Relaxed structures: P21/c La2Si2O7(011) on I41/amd TiO2(112)

1 cell of La2Si2O7(011) on 3 of TiO2(112), with [100] along [11-1]; the film is strained by +1.8% and +0.6% in the plane and −1.1% along its normal. The learned potential PET-MAD placed the film on the substrate, for up to three pairs of terminations. DFT then relaxed up to 6 Å on each side of the interface, with the rest of the substrate held and the rest of the film rigid, and the same atoms of each slab alone.

The interface (24 La, 180 O, 24 Si and 48 Ti atoms), relaxed in r2SCAN+rVV10:
276
Lattice="0 5.4594 0 -16.0597 0 0 0 0 53.76" pbc="T T F"
O -10.784 2.22 6.917
O -5.431 2.22 6.917
O -0.078 2.22 6.917
O -11.97 4.95 6.919
O -6.616 4.95 6.919
O -1.263 4.95 6.919
Ti -11.832 1.005 7.904
Ti -6.478 1.005 7.904
Ti -1.125 1.005 7.904
Ti -10.923 3.733 7.904
Ti -5.57 3.733 7.904
Ti -0.217 3.733 7.904
O -15.993 0.151 8.898
O -10.64 0.151 8.898
O -5.286 0.151 8.898
O -12.113 2.88 8.899
O -6.76 2.88 8.899
O -1.406 2.88 8.899
O -13.38 0.786 9.159
O -8.027 0.786 9.159
O -2.674 0.786 9.159
O -14.726 3.515 9.161
O -9.373 3.515 9.161
O -4.019 3.515 9.161
Ti -13.465 2.453 10.186
Ti -8.112 2.453 10.186
Ti -2.759 2.453 10.186
Ti -14.641 5.182 10.183
Ti -9.287 5.182 10.183
Ti -3.934 5.182 10.183
O -14.734 1.464 11.152
O -9.381 1.464 11.152
O -4.028 1.464 11.152
O -13.372 4.193 11.153
O -8.019 4.193 11.153
O -2.665 4.193 11.153
O -12.069 2.121 11.537
O -6.716 2.121 11.537
O -1.363 2.121 11.537
O -16.037 4.851 11.535
O -10.683 4.851 11.535
O -5.33 4.851 11.535
Ti -10.707 1.102 12.498
Ti -5.353 1.102 12.498
Ti 0 1.102 12.498
Ti -12.045 3.832 12.498
Ti -6.692 3.832 12.498
Ti -1.338 3.832 12.498
O -12.045 0.102 13.471
O -6.692 0.102 13.471
O -1.338 0.102 13.471
O -10.707 2.831 13.471
O -5.353 2.831 13.471
O 0 2.831 13.471
O -14.721 0.79 13.858
O -9.368 0.79 13.858
O -4.015 0.79 13.858
O -13.383 3.52 13.858
O -8.03 3.52 13.858
O -2.677 3.52 13.858
Ti -14.721 2.519 14.831
Ti -9.368 2.519 14.831
Ti -4.015 2.519 14.831
Ti -13.383 5.249 14.831
Ti -8.03 5.249 14.831
Ti -2.677 5.249 14.831
O -13.383 1.519 15.804
O -8.03 1.519 15.804
O -2.677 1.519 15.804
O -14.721 4.249 15.804
O -9.368 4.249 15.804
O -4.015 4.249 15.804
O -10.707 2.208 16.191
O -5.353 2.208 16.191
O 0 2.208 16.191
O -12.045 4.937 16.191
O -6.692 4.937 16.191
O -1.338 4.937 16.191
Ti -12.045 1.207 17.164
Ti -6.692 1.207 17.164
Ti -1.338 1.207 17.164
Ti -10.707 3.937 17.164
Ti -5.353 3.937 17.164
Ti 0 3.937 17.164
O -10.707 0.207 18.137
O -5.353 0.207 18.137
O 0 0.207 18.137
O -12.045 2.937 18.137
O -6.692 2.937 18.137
O -1.338 2.937 18.137
O -13.383 0.895 18.524
O -8.03 0.895 18.524
O -2.677 0.895 18.524
O -14.721 3.625 18.524
O -9.368 3.625 18.524
O -4.015 3.625 18.524
Ti -13.383 2.625 19.497
Ti -8.03 2.625 19.497
Ti -2.677 2.625 19.497
Ti -14.721 5.354 19.497
Ti -9.368 5.354 19.497
Ti -4.015 5.354 19.497
O -7.902 4.383 20.316
O -13.342 4.349 20.422
O -2.63 4.364 20.417
O -14.73 1.62 20.472
O -9.357 1.611 20.512
O -4.013 1.627 20.486
O -12.057 2.228 20.847
O -1.321 2.295 20.833
O -6.681 2.308 20.929
O -16.04 5.017 20.854
O -10.671 4.991 20.877
O -5.322 5.066 20.918
Ti -10.751 1.229 21.831
Ti -0.033 1.318 21.811
Ti -12.083 3.973 21.835
Ti -6.637 4.043 21.767
Ti -1.288 4.026 21.806
Ti -5.305 1.304 21.966
O -10.839 2.948 22.84
O -8.229 4.066 22.765
O -11.998 0.176 22.88
O -1.283 0.253 22.851
O -0.066 2.95 22.875
O -2.748 3.667 22.945
O -6.515 0.251 23.041
O -5.474 3.017 22.98
O -13.475 3.62 23.026
O -14.758 0.862 23.13
O -3.897 1.062 23.181
O -9.429 0.996 23.253
Ti -9.186 2.995 23.782
Ti -13.5 0.015 24.093
Ti -3.885 2.95 24.055
Ti -8.053 0.278 24.239
Ti -14.621 2.677 24.178
Ti -2.547 0.269 24.308
O -7.764 2.09 24.616
O -13.346 1.578 25.004
O -9.17 4.301 25.027
O -3.585 4.474 25.14
O -2.753 1.872 25.174
O -14.461 4.261 25.171
O -0.997 5.261 25.74
O -15.867 2.209 25.776
O -7.573 0.306 26.386
Si -0.21 0.88 26.659
O -5.41 3.099 26.675
La -7.639 3.169 26.718
La -2.138 3.417 26.957
O -12.553 4.696 27.027
O -9.59 1.787 27.302
O -14.838 0.414 27.423
La -14.568 3.382 27.497
Si -8.699 0.481 27.579
O -12.768 2.003 27.696
O -9.369 4.508 27.746
Si -13.161 0.465 27.857
O -1.092 1.438 27.871
Si -4.745 3.406 28.105
O -3.851 4.753 28.074
O -3.656 2.258 28.437
La -11.013 3.322 28.692
O -1.124 4.117 28.989
O -7.984 0.736 29.064
O -5.873 3.432 29.295
O -13.014 5.438 29.385
La -2.773 0.607 29.733
O -15.164 3.216 30.174
Si -8.921 0.697 30.418
O -10.052 1.865 30.368
Si -0.729 3.526 30.442
O -12.514 2.905 30.538
O -9.778 4.779 30.659
Si -5.328 3.409 30.851
O -1.403 2.178 31.047
Si -13.92 3.204 31.237
O -4.278 4.631 31.199
O -4.505 2.058 31.275
La -12.017 0.628 31.397
O -1.143 4.663 31.547
O -8.041 1.054 31.723
O -6.609 3.694 31.781
O -13.886 4.559 32.099
O -14.044 1.974 32.31
La -8.932 3.298 32.505
La -5.972 0.548 32.647
La -2.882 3.347 32.949
La -15.98 0.603 33.091
O -10.866 1.931 33.285
O -11.023 4.805 33.49
O -2.244 0.216 33.811
O -0.81 2.855 33.87
O -7.713 4.699 34.047
La -12.893 3.279 34.2
O -4.349 1.843 34.323
Si -10.933 0.703 34.392
O -7.42 1.825 34.391
O -4.568 4.719 34.393
Si -3.531 0.491 34.744
O -15.094 4.566 34.868
Si -8.036 0.473 35.061
Si -15.951 3.206 35.145
O -12.292 1.022 35.205
O -14.909 1.96 35.258
O -9.627 0.665 35.357
La -6.064 3.329 35.833
O -3.117 0.491 36.312
O -7.237 0.045 36.396
O -12.744 3.833 36.4
O -0.8 3.382 36.483
La -13.919 0.542 36.959
O -10.357 3.202 37.439
O -5.072 1.912 37.535
Si -4.027 0.668 37.648
O -7.692 2.85 37.581
Si -11.948 3.401 37.735
O -4.882 4.769 37.928
Si -0.389 3.382 38.052
O -12.566 2.049 38.402
Si -9.047 3.171 38.4
O -15.41 4.611 38.403
O -15.632 2.03 38.475
La -7.085 0.599 38.597
O -12.27 4.635 38.747
O -3.109 1.025 38.923
O -1.677 3.665 38.981
O -8.954 4.53 39.3
O -9.112 1.945 39.51
La -4 3.269 39.705
La -1.04 0.52 39.847
La -14.01 3.318 40.149
La -11.048 0.575 40.291
O -5.934 1.902 40.485
O -6.091 4.776 40.69
O -13.371 0.187 41.011
O -11.938 2.827 41.07
O -2.781 4.67 41.248
La -7.961 3.25 41.4
O -15.477 1.815 41.523
Si -6.001 0.674 41.593
O -2.488 1.796 41.591
O -15.696 4.69 41.593
Si -14.661 0.462 41.947
O -10.16 4.524 42.095
Si -3.121 0.452 42.242
O -7.395 0.931 42.339
O -9.962 1.922 42.373
Si -11.025 3.155 42.356
O -4.71 0.654 42.548
La -1.037 3.337 43.118
O -14.254 0.411 43.509
O -2.415 0.037 43.628
O -11.896 3.231 43.728
O -7.838 3.672 43.722
La -9.027 0.446 44.066
O -5.345 3.227 44.519
O -0.13 1.813 44.716
O -2.699 2.843 44.794
Si -15.188 0.536 44.852
Si -6.933 3.172 44.95
O -0.17 4.761 45.021
Si -11.297 3.188 45.272
O -7.248 1.624 45.39
O -10.362 4.511 45.411
O -10.611 1.736 45.472
Si -4.07 3.223 45.547
La -2.047 0.695 45.688
O -14.165 0.654 46.092
O -7.109 4.165 46.226
O -4.013 4.684 46.274
O -12.414 3.436 46.411
La -12.128 0.29 46.597
O -4.26 2.022 46.646
La -5.912 0.461 46.837

The strained slab of P21/c La2Si2O7(011) alone (24 La, 84 O and 24 Si atoms), relaxed in r2SCAN+rVV10:
132
Lattice="0 5.4594 0 -16.0597 0 0 0 0 34.56" pbc="T T F"
La -7.854 3.639 6.92
O -15.827 1.987 7.066
O -7.492 0.461 7.174
O -0.14 4.705 7.379
O -5.825 3.237 7.489
O -12.774 4.701 7.677
La -1.975 3.168 7.824
Si -16.017 0.699 8.026
O -9.252 2.189 8.129
O -12.503 1.999 8.203
O -9.564 4.89 8.179
Si -8.59 0.724 8.33
La -14.454 3.34 8.436
Si -12.921 0.519 8.633
O -3.775 4.585 8.585
Si -4.833 3.357 8.75
O -14.603 0.62 8.949
O -3.836 2.072 8.894
O -1.194 1.16 8.956
La -10.877 3.422 9.466
O -8.023 0.663 9.881
O -1.428 3.892 9.902
O -12.235 0.052 10.019
O -5.74 3.493 10.104
La -2.915 0.55 10.478
O -15.261 3.235 11.013
O -12.682 2.884 11.118
Si -8.934 0.707 11.23
O -10.034 1.914 11.198
Si -0.829 3.44 11.319
O -9.779 4.782 11.483
Si -5.306 3.414 11.66
O -1.457 2.095 11.964
Si -13.968 3.194 12.022
O -4.26 4.631 12.046
O -4.495 2.054 12.076
La -12.007 0.624 12.198
O -1.133 4.659 12.348
O -8.031 1.049 12.524
O -6.6 3.689 12.582
O -13.876 4.555 12.9
O -14.034 1.97 13.111
La -8.922 3.294 13.305
La -5.962 0.544 13.447
La -2.873 3.343 13.749
La -15.97 0.599 13.891
O -10.856 1.927 14.086
O -11.014 4.801 14.291
O -2.234 0.212 14.612
O -0.8 2.851 14.67
O -7.704 4.694 14.848
La -12.883 3.274 15.001
O -4.34 1.839 15.123
Si -10.923 0.699 15.193
O -7.41 1.821 15.192
O -4.558 4.715 15.194
Si -3.522 0.486 15.544
O -15.084 4.561 15.669
Si -8.026 0.468 15.861
Si -15.941 3.202 15.945
O -12.282 1.017 16.006
O -14.899 1.956 16.059
O -9.617 0.661 16.158
La -6.055 3.324 16.634
O -3.107 0.486 17.112
O -7.227 0.041 17.197
O -12.735 3.829 17.201
O -0.79 3.377 17.284
La -13.909 0.538 17.76
O -10.347 3.198 18.24
O -5.062 1.908 18.336
Si -4.017 0.664 18.449
O -7.682 2.846 18.382
Si -11.938 3.396 18.536
O -4.872 4.764 18.728
Si -0.379 3.378 18.852
O -12.556 2.045 19.202
Si -9.037 3.167 19.201
O -15.4 4.607 19.203
O -15.623 2.025 19.276
La -7.075 0.595 19.398
O -12.261 4.63 19.548
O -3.099 1.02 19.724
O -1.668 3.66 19.782
O -8.944 4.526 20.1
O -9.102 1.941 20.311
La -3.99 3.265 20.505
La -1.03 0.515 20.648
La -14 3.314 20.95
La -11.038 0.57 21.091
O -5.924 1.898 21.286
O -6.082 4.772 21.491
O -13.361 0.183 21.812
O -11.928 2.822 21.871
O -2.772 4.665 22.048
La -7.951 3.245 22.201
O -15.467 1.81 22.323
Si -5.991 0.67 22.393
O -2.478 1.792 22.392
O -15.686 4.686 22.394
Si -14.652 0.457 22.748
O -10.15 4.52 22.896
Si -3.111 0.447 23.043
O -7.385 0.927 23.14
O -9.952 1.917 23.174
Si -11.015 3.151 23.157
O -4.7 0.649 23.349
La -1.027 3.333 23.919
O -14.244 0.407 24.31
O -2.405 0.033 24.428
O -11.887 3.227 24.528
O -7.829 3.668 24.522
La -9.017 0.441 24.866
O -5.335 3.222 25.32
O -0.12 1.809 25.516
O -2.689 2.838 25.595
Si -15.178 0.532 25.653
Si -6.923 3.167 25.751
O -0.16 4.756 25.822
Si -11.287 3.184 26.072
O -7.238 1.62 26.191
O -10.352 4.507 26.212
O -10.601 1.732 26.272
Si -4.06 3.218 26.348
La -2.037 0.691 26.488
O -14.156 0.65 26.892
O -7.1 4.161 27.027
O -4.003 4.679 27.075
O -12.404 3.431 27.212
La -12.118 0.285 27.398
O -4.25 2.018 27.447
La -5.902 0.456 27.638
